Relaxed structures: Si0.03125Ge0.96875/Ge on Ge(001)

Each layer is strained to the substrate's lattice, and an alloy is one quasirandom cell.

A superlattice of the two layers (Ge94Si2), relaxed in r2SCAN:
96
Lattice="7.9903 0 0 0 7.9903 0 0 0 33.8684" pbc="T T T"
Si 0 0 0.698
Ge 3.995 0 0.702
Ge 0 3.995 0.702
Ge 3.995 3.995 0.701
Ge 1.966 0 2.084
Ge 6.024 0 2.085
Ge 1.997 3.995 2.112
Ge 5.993 3.995 2.112
Ge 1.992 1.992 3.513
Ge 5.998 1.992 3.514
Ge 1.992 5.999 3.514
Ge 5.998 5.998 3.514
Ge 0 1.998 4.931
Ge 3.995 1.993 4.924
Ge 0 5.993 4.931
Ge 3.995 5.997 4.924
Ge 0 0 6.342
Ge 3.995 0 6.341
Ge 0 3.995 6.342
Ge 3.995 3.995 6.341
Ge 1.998 0 7.752
Ge 5.992 0 7.752
Ge 1.993 3.995 7.758
Ge 5.998 3.995 7.758
Ge 1.993 1.993 9.169
Ge 5.997 1.993 9.169
Ge 1.993 5.997 9.169
Ge 5.997 5.997 9.169
Ge 0 1.969 10.595
Ge 3.995 1.997 10.572
Ge 0 6.022 10.596
Ge 3.995 5.993 10.572
Si 0 0 11.98
Ge 3.995 0 11.982
Ge 0 3.995 11.983
Ge 3.995 3.995 11.983
Ge 1.967 0 13.366
Ge 6.023 0 13.366
Ge 1.997 3.995 13.394
Ge 5.994 3.995 13.394
Ge 1.992 1.991 14.795
Ge 5.999 1.991 14.795
Ge 1.992 5.999 14.795
Ge 5.998 5.999 14.795
Ge 0 1.997 16.214
Ge 3.995 1.99 16.203
Ge 0 5.993 16.214
Ge 3.995 6.001 16.203
Ge 0 0 17.627
Ge 3.995 0 17.625
Ge 0 3.995 17.625
Ge 3.995 3.995 17.613
Ge 1.998 0 19.038
Ge 5.992 0 19.038
Ge 2 3.995 19.034
Ge 5.99 3.995 19.034
Ge 1.999 1.998 20.45
Ge 5.992 1.998 20.45
Ge 1.998 5.992 20.45
Ge 5.992 5.992 20.45
Ge 0 1.998 21.862
Ge 3.995 1.998 21.864
Ge 0 5.992 21.862
Ge 3.995 5.992 21.864
Ge 0 0 23.275
Ge 3.995 0 23.276
Ge 0 3.995 23.276
Ge 3.996 3.995 23.277
Ge 1.998 0 24.689
Ge 5.992 0 24.69
Ge 1.998 3.995 24.689
Ge 5.993 3.995 24.689
Ge 1.998 1.998 26.102
Ge 5.992 1.998 26.103
Ge 1.998 5.992 26.103
Ge 5.992 5.992 26.102
Ge 0 1.998 27.515
Ge 3.995 1.999 27.517
Ge 0 5.992 27.515
Ge 3.995 5.991 27.517
Ge 0 0 28.926
Ge 3.995 0 28.928
Ge 0 3.995 28.928
Ge 3.995 3.995 28.935
Ge 1.997 0 30.339
Ge 5.994 0 30.339
Ge 1.994 3.995 30.346
Ge 5.997 3.995 30.346
Ge 1.993 1.993 31.756
Ge 5.998 1.994 31.756
Ge 1.993 5.997 31.756
Ge 5.997 5.997 31.756
Ge 0 1.972 33.182
Ge 3.995 1.997 33.159
Ge 0 6.018 33.182
Ge 3.995 5.994 33.159
